Relaxed structures: P4/mmm MnIr(110) on C2/c LuNbO4(010)

2 cells of MnIr(110) on 1 of LuNbO4(010), with [1-1-1] along [001]; the film is strained by −2.1% and −4.9% in the plane and +3.9% along its normal. The learned potential PET-MAD placed the film on the substrate, for up to three pairs of terminations. DFT then relaxed up to 6 Å on each side of the interface, with the rest of the substrate held and the rest of the film rigid, and the same atoms of each slab alone.

The interface (12 Ir, 8 Lu, 12 Mn, 8 Nb and 32 O atoms), relaxed in r2SCAN+rVV10:
72
Lattice="5.0189 0 0 0.3461 5.1506 0 0 0 46.08" pbc="T T F"
O 2.729 1.109 6.764
O 5.15 4.057 6.768
Nb 3.762 0.005 7.796
Lu 1.424 2.579 7.764
O 4.988 1.246 8.64
O 2.89 3.906 8.634
O 2.425 1.306 9.437
O 0.434 3.845 9.44
Nb 1.255 0.002 10.216
Lu 3.938 2.576 10.451
O 5.065 0.864 11.33
O 2.81 4.286 11.329
O 2.639 1.707 12.172
O 5.235 3.443 12.172
Lu 3.764 0 13.083
Nb 1.428 2.575 13.28
O 0.281 1.284 14.116
O 2.575 3.867 14.116
O 2.79 1.284 14.798
O 5.084 3.867 14.798
Nb 3.937 2.575 15.634
Lu 1.255 0 15.832
O 0.13 1.707 16.742
O 2.726 3.443 16.742
O 2.553 0.868 17.527
O 0.303 4.283 17.527
Lu 1.428 2.575 18.438
Nb 3.764 0 18.635
O 4.911 1.291 19.471
O 2.963 3.86 19.471
O 2.402 1.291 20.153
O 0.454 3.86 20.153
Nb 1.255 0 20.989
Lu 3.937 2.575 21.187
O 5.062 0.868 22.097
O 2.812 4.283 22.097
O 2.64 1.692 22.872
O 5.218 3.45 22.899
Lu 4.099 5.149 23.803
Nb 1.425 2.558 23.969
O 0.246 1.302 24.802
O 2.555 3.859 24.783
O 2.747 1.258 25.524
O 5.053 3.897 25.596
Nb 3.904 2.569 26.363
Lu 1.592 5.147 26.483
O 2.555 3.44 27.323
O 5.012 1.459 27.367
Mn 4.982 1.505 29.301
Mn 2.501 3.335 29.256
Ir 2.471 0.775 29.636
Ir 4.988 4.064 29.64
Ir 3.737 2.43 31.474
Mn 1.233 2.477 31.479
Ir 1.369 5.055 31.613
Mn 3.881 5.003 31.7
Mn 2.561 3.742 33.542
Ir 2.371 1.194 33.559
Mn 4.882 1.161 33.551
Ir 5.075 3.708 33.563
Mn 1.213 2.451 35.537
Ir 3.723 2.451 35.537
Ir 1.386 5.026 35.537
Mn 3.896 5.026 35.537
Ir 2.381 1.163 37.541
Mn 4.891 1.163 37.541
Mn 2.554 3.739 37.541
Ir 5.064 3.739 37.541
Mn 1.213 2.451 39.544
Ir 3.723 2.451 39.544
Ir 1.386 5.026 39.544
Mn 3.896 5.026 39.544

The strained slab of P4/mmm MnIr(110) alone (12 Ir and 12 Mn atoms), relaxed in r2SCAN+rVV10:
24
Lattice="5.0189 0 0 0.3461 5.1506 0 0 0 23.04" pbc="T T F"
Mn 4.823 1.055 6.476
Mn 2.487 3.631 6.476
Ir 2.314 1.055 6.612
Ir 4.996 3.631 6.612
Mn 1.145 2.343 8.555
Ir 3.655 2.343 8.553
Ir 1.318 4.918 8.553
Mn 3.828 4.918 8.555
Ir 2.313 1.055 10.543
Mn 4.823 1.055 10.537
Mn 2.487 3.63 10.537
Ir 4.996 3.63 10.543
Mn 1.145 2.343 12.522
Ir 3.655 2.343 12.522
Ir 1.319 4.918 12.522
Mn 3.828 4.918 12.522
Ir 2.314 1.055 14.525
Mn 4.823 1.055 14.525
Mn 2.487 3.63 14.525
Ir 4.996 3.63 14.525
Mn 1.145 2.343 16.529
Ir 3.655 2.343 16.529
Ir 1.319 4.918 16.529
Mn 3.828 4.918 16.529
